Relaxed structures: K2AuCuSe2

In K2AuCuSe2, every Se atom was replaced by S or Te. Each began in the structure of K2AuCuSe2, and the atoms and the lattice relaxed within its symmetry.

K2AuCuS2 (C2/m), relaxed in PBEsol (VASP):
{"group": "C2/m", "cell": {"a": 14.122, "b": 4.708, "c": 5.154, "beta": 90.63}, "sites": [["Au", "2c", 0, 0, 0.5], ["Cu", "2a", 0, 0, 0], ["K", "4i", 0.1498, 0.5, 0.7475], ["S", "4i", 0.129, 0, 0.2235]]}

K2AuCuTe2 (C2/m), relaxed in LDA (our DFT code):
{"group": "C2/m", "cell": {"a": 15.146, "b": 4.971, "c": 5.147, "beta": 92.04}, "sites": [["Au", "2c", 0, 0, 0.5], ["Cu", "2a", 0, 0, 0], ["K", "4i", 0.1349, 0.5, 0.2919], ["Te", "4i", 0.1422, 0, 0.7991]]}

K2AuCuS2 (C2/m), held on the lattice of K2AuCuSe2, relaxed in r2SCAN (our DFT code):
{"group": "C2/m", "cell": {"a": 14.935, "b": 4.839, "c": 5.187, "beta": 91.11}, "sites": [["Au", "2c", 0, 0, 0.5], ["Cu", "2a", 0, 0, 0], ["K", "4i", 0.1495, 0.5, 0.7442], ["S", "4i", 0.1237, 0, 0.2252]]}

K2AuCuS2 (C2/m), held on the lattice of K2AuCuSe2, relaxed in PBEsol (VASP):
{"group": "C2/m", "cell": {"a": 14.766, "b": 4.835, "c": 5.169, "beta": 90.63}, "sites": [["Au", "2c", 0, 0, 0.5], ["Cu", "2a", 0, 0, 0], ["K", "4i", 0.1483, 0.5, 0.7502], ["S", "4i", 0.1241, 0, 0.2239]]}
